Relaxed structures: P63/mmc Sr(10-10) on Fdd2 Y3Ge5(010)

4 cells of Sr(10-10) on 3 of Y3Ge5(010), with [2-423] along [30-1]; the film is strained by +0.8% and −3.6% in the plane and +0.6% along its normal. The learned potential PET-MAD placed the film on the substrate, for up to three pairs of terminations. DFT then relaxed up to 6 Å on each side of the interface, with the rest of the substrate held and the rest of the film rigid, and the same atoms of each slab alone.

The interface (Ge45Sr32Y27), relaxed in r2SCAN+rVV10:
104
Lattice="8.6166 6.8453 0 -8.6166 6.8453 0 0 0 40.32" pbc="T T F"
Ge -5.55 5.75 7.183
Ge 0.195 5.75 7.183
Ge 5.939 5.75 7.183
Ge -5.831 8.149 7.313
Ge -0.087 8.149 7.313
Ge 5.658 8.149 7.313
Y 0.028 0.097 7.48
Y -2.844 6.943 7.48
Y 2.9 6.943 7.48
Ge -1.501 4.589 8.597
Ge 4.243 4.589 8.597
Ge 1.371 11.434 8.597
Y -4.256 3.541 8.771
Y 1.488 3.541 8.771
Y -1.384 10.387 8.771
Ge -1.196 2.187 9.029
Ge -4.068 9.032 9.029
Ge 1.677 9.032 9.029
Y -5.721 6.857 10.239
Y 0.023 6.857 10.239
Y 5.768 6.857 10.239
Ge -2.83 6.042 10.251
Ge 2.914 6.042 10.251
Ge 0.042 12.887 10.251
Ge 1.068 2.108 11.292
Ge -1.805 8.953 11.292
Ge 3.94 8.953 11.292
Y -1.516 3.51 11.663
Y 4.229 3.51 11.663
Ge -4.314 4.587 11.71
Ge 1.431 4.587 11.71
Y 1.357 10.356 11.663
Ge -1.442 11.432 11.71
Ge -5.75 8.026 13.022
Ge -0.005 8.026 13.022
Ge 5.739 8.026 13.022
Y -0.079 0.102 13.101
Y -2.951 6.947 13.101
Y 2.793 6.947 13.101
Ge -6.091 5.548 13.418
Ge -0.346 5.548 13.418
Ge 5.398 5.548 13.418
Y -4.288 3.468 14.489
Y 1.468 3.462 14.496
Y -1.414 10.307 14.493
Ge -1.454 2.554 14.57
Ge -4.315 9.369 14.562
Ge 1.403 9.398 14.575
Ge -2.657 5.631 15.74
Ge 3.086 5.664 15.715
Ge 0.218 12.499 15.725
Ge 0.197 1.301 16.023
Y -5.626 6.927 16.025
Y 0.143 6.895 16.016
Y 5.852 6.939 16.026
Ge -2.66 8.117 16.027
Ge 3.066 8.162 16.006
Y -1.404 3.483 17.328
Y -4.222 10.329 17.282
Ge 1.587 4.412 17.428
Y 1.435 10.337 17.351
Ge -1.382 11.349 17.415
Ge -4.293 4.458 17.459
Y 2.937 6.885 18.537
Y -0.028 0.049 18.57
Y -2.77 6.806 18.574
Ge 0.064 8.078 18.828
Ge -5.744 8.236 18.86
Ge 5.774 8.216 18.928
Ge 0.114 5.588 19.12
Ge 5.636 5.662 19.059
Ge -5.764 5.793 19.072
Sr -1.102 10.405 20.52
Sr 3.703 10.143 20.594
Sr 3.014 3.86 20.671
Sr -1.006 3.392 21.064
Sr -7.05 6.927 21.871
Sr 0.85 7.105 21.907
Sr 5.623 6.9 21.966
Sr -3.294 7.034 22.146
Sr -3.165 10.392 24.541
Sr 1.13 10.464 24.469
Sr -3.201 3.614 24.604
Sr 1.177 3.567 24.601
Sr -5.316 7.019 25.799
Sr -1.008 7.019 25.799
Sr 3.3 7.019 25.799
Sr 7.609 7.019 25.799
Sr -1.008 3.597 28.282
Sr 3.3 3.597 28.282
Sr -1.008 10.442 28.282
Sr 3.3 10.442 28.282
Sr -7.468 7.021 29.534
Sr -3.16 7.021 29.534
Sr 1.148 7.021 29.534
Sr 5.457 7.021 29.534
Sr -3.16 3.593 31.977
Sr 1.148 3.593 31.977
Sr -3.16 10.438 31.977
Sr 1.148 10.438 31.977
Sr -5.314 7.016 33.205
Sr -1.006 7.016 33.205
Sr 3.303 7.016 33.205
Sr 7.611 7.016 33.205

The strained slab of P63/mmc Sr(10-10) alone (Sr32), relaxed in r2SCAN+rVV10:
32
Lattice="8.6166 6.8453 0 -8.6166 6.8453 0 0 0 25.6" pbc="T T F"
Sr -0.996 3.544 6.649
Sr 3.313 10.393 6.647
Sr 3.312 3.549 6.654
Sr -0.996 10.395 6.656
Sr -7.454 6.97 7.875
Sr -3.146 6.971 7.867
Sr 1.158 6.973 7.869
Sr 5.466 6.973 7.873
Sr -3.158 3.552 10.297
Sr 1.148 3.552 10.299
Sr -3.159 10.395 10.3
Sr 1.15 10.395 10.297
Sr -5.308 6.975 11.548
Sr -1 6.975 11.548
Sr 3.309 6.975 11.548
Sr 7.617 6.975 11.548
Sr -1 3.552 14.03
Sr 3.309 3.552 14.03
Sr -1 10.397 14.03
Sr 3.309 10.397 14.03
Sr -7.46 6.977 15.282
Sr -3.152 6.977 15.282
Sr 1.157 6.977 15.282
Sr 5.465 6.977 15.282
Sr -3.152 3.548 17.725
Sr 1.156 3.548 17.725
Sr -3.152 10.393 17.725
Sr 1.156 10.393 17.725
Sr -5.306 6.971 18.953
Sr -0.997 6.971 18.953
Sr 3.311 6.971 18.953
Sr 7.619 6.971 18.953

The interface (Ge45Sr32Y27), relaxed in r2SCAN+rVV10:
104
Lattice="8.6166 6.8453 0 -8.6166 6.8453 0 0 0 40.32" pbc="T T F"
Ge 1.468 2.582 7.187
Ge -1.404 9.428 7.187
Ge 4.341 9.428 7.187
Y -1.388 3.27 7.431
Y -4.26 10.115 7.431
Y 1.484 10.115 7.431
Ge -5.51 5.563 8.243
Ge 0.234 5.563 8.243
Ge 5.979 5.563 8.243
Y 0.058 0.102 8.684
Y -2.814 6.947 8.684
Y 2.93 6.947 8.684
Ge -5.783 7.998 8.68
Ge -0.038 7.998 8.68
Ge 5.706 7.998 8.68
Ge -1.408 4.604 10.044
Ge 4.337 4.604 10.044
Ge 1.464 11.449 10.044
Y -4.233 3.538 10.115
Y 1.511 3.538 10.115
Y -1.361 10.383 10.115
Ge -1.126 2.115 10.436
Ge -3.998 8.96 10.436
Ge 1.746 8.96 10.436
Ge -2.887 6.072 11.515
Ge 2.857 6.072 11.515
Y -5.771 6.843 11.548
Y -0.027 6.843 11.548
Y 5.718 6.843 11.548
Ge -0.015 12.918 11.515
Ge 1.09 2.126 12.649
Ge -1.782 8.971 12.649
Ge 3.962 8.971 12.649
Y -1.515 3.524 12.966
Y 4.229 3.524 12.966
Ge -4.314 4.604 13.045
Ge 1.431 4.604 13.045
Y 1.357 10.369 12.966
Ge -1.441 11.449 13.045
Ge -5.747 8.047 14.349
Ge -0.002 8.022 14.325
Ge 5.735 8.025 14.328
Y -0.072 0.097 14.44
Y -2.951 6.943 14.43
Y 2.8 6.925 14.434
Ge -6.102 5.537 14.775
Ge -0.363 5.512 14.75
Ge 5.39 5.511 14.78
Ge -1.413 2.558 15.827
Ge -4.271 9.547 15.817
Ge 1.477 9.471 15.768
Y 1.463 3.449 15.921
Y -4.269 3.458 15.872
Y -1.361 10.315 15.894
Ge -2.648 5.64 17.093
Ge 3.102 5.614 17.12
Ge 0.276 12.531 17.106
Y -5.643 7.038 17.212
Y 0.063 6.959 17.18
Y 5.841 6.983 17.202
Ge 2.852 8.033 17.398
Ge -2.86 8.088 17.398
Ge 0.065 1.238 17.59
Y 1.519 10.356 18.494
Y -1.471 3.485 18.559
Y 4.481 3.584 18.58
Ge 1.236 4.72 18.823
Ge -4.466 4.755 18.822
Ge -1.098 9.127 18.984
Ge -1.389 11.638 18.961
Ge 4.463 9.096 19.08
Ge 1.843 2.395 19.299
Sr -2.815 6.912 20.429
Sr -7.476 6.571 20.521
Sr 1.903 7.245 20.515
Sr 5.877 6.959 20.989
Sr -0.207 3.548 21.939
Sr -0.83 10.268 21.938
Sr 3.956 10.486 21.913
Sr 3.526 3.447 22.115
Sr -0.659 6.884 24.435
Sr -4.96 6.945 24.496
Sr 3.627 6.918 24.54
Sr 8.008 6.95 24.555
Sr -2.785 3.503 25.798
Sr 1.524 3.503 25.798
Sr -2.785 10.349 25.798
Sr 1.523 10.349 25.798
Sr -7.093 6.926 28.28
Sr -2.785 6.926 28.28
Sr 1.524 6.926 28.28
Sr 5.832 6.926 28.28
Sr -0.629 3.506 29.532
Sr 3.68 3.506 29.532
Sr -0.629 10.351 29.532
Sr 3.68 10.351 29.532
Sr -4.937 6.922 31.975
Sr -0.629 6.922 31.975
Sr 3.679 6.922 31.975
Sr 7.988 6.922 31.975
Sr -2.783 3.5 33.203
Sr 1.526 3.5 33.203
Sr -2.783 10.345 33.203
Sr 1.526 10.345 33.203
